Relaxed crystal structures

Ba2TeSe2 (I4/mmm), relaxed in r2SCAN+rVV10:
{"group": "I4/mmm", "cell": {"a": 4.527, "c": 16.624}, "sites": [["Ba", "4e", 0, 0, 0.3676], ["Te", "2a", 0, 0, 0], ["Se", "4e", 0, 0, 0.1709]]}

Ba2SiSe3S (P21/m), relaxed in r2SCAN+rVV10:
{"group": "P2_1/m", "cell": {"a": 6.8, "b": 7.019, "c": 9.12, "beta": 109.69}, "sites": [["Ba", "2e", 0.1975, 0.25, 0.4131], ["Ba", "2e", 0.2879, 0.25, 0.9593], ["Si", "2e", 0.6997, 0.25, 0.791], ["Se", "2e", 0.9063, 0.25, 0.6395], ["Se", "4f", 0.4849, 0.505, 0.7239], ["S", "2e", 0.8578, 0.25, 0.036]]}

Ba2SiSe3S (P21), relaxed in r2SCAN+rVV10:
{"group": "P2_1", "cell": {"a": 6.868, "b": 6.906, "c": 9.11, "beta": 109.09}, "sites": [["Ba", "2a", 0.2142, 0.25, 0.4229], ["Ba", "2a", 0.2913, 0.2453, 0.9587], ["Si", "2a", 0.6987, 0.2522, 0.7861], ["Se", "2a", 0.9091, 0.2485, 0.6382], ["Se", "2a", 0.4869, 0.9921, 0.7236], ["S", "2a", 0.5041, 0.4961, 0.7294], ["Se", "2a", 0.8558, 0.246, 0.0495]]}

Ba2HOI (P3m1), relaxed in r2SCAN+rVV10:
{"group": "P3m1", "cell": {"a": 4.408, "c": 8.345}, "sites": [["Ba", "1b", "1/3", "2/3", 0.31], ["Ba", "1c", "2/3", "1/3", 0.6921], ["O", "1b", "1/3", "2/3", 0.6007], ["H", "1c", "2/3", "1/3", 0.3647], ["I", "1a", 0, 0, 0.008]]}

BaSI (C2/m), relaxed in r2SCAN+rVV10:
{"group": "C2/m", "cell": {"a": 7.67, "b": 6.333, "c": 8.838, "beta": 92.47}, "sites": [["Ba", "4i", 0.2032, 0, 0.7785], ["S", "4g", 0, 0.3338, 0], ["I", "4i", 0.2392, 0, 0.3674]]}

Ba4AsBr5 (Immm), relaxed in r2SCAN:
{"group": "Immm", "cell": {"a": 4.924, "b": 8.879, "c": 18.601}, "sites": [["Ba", "4g", 0, 0.2566, 0], ["Ba", "4i", 0, 0, 0.3189], ["As", "2c", 0.5, 0.5, 0], ["Br", "2b", 0, 0.5, 0.5], ["Br", "8l", 0, 0.2526, 0.1735]]}
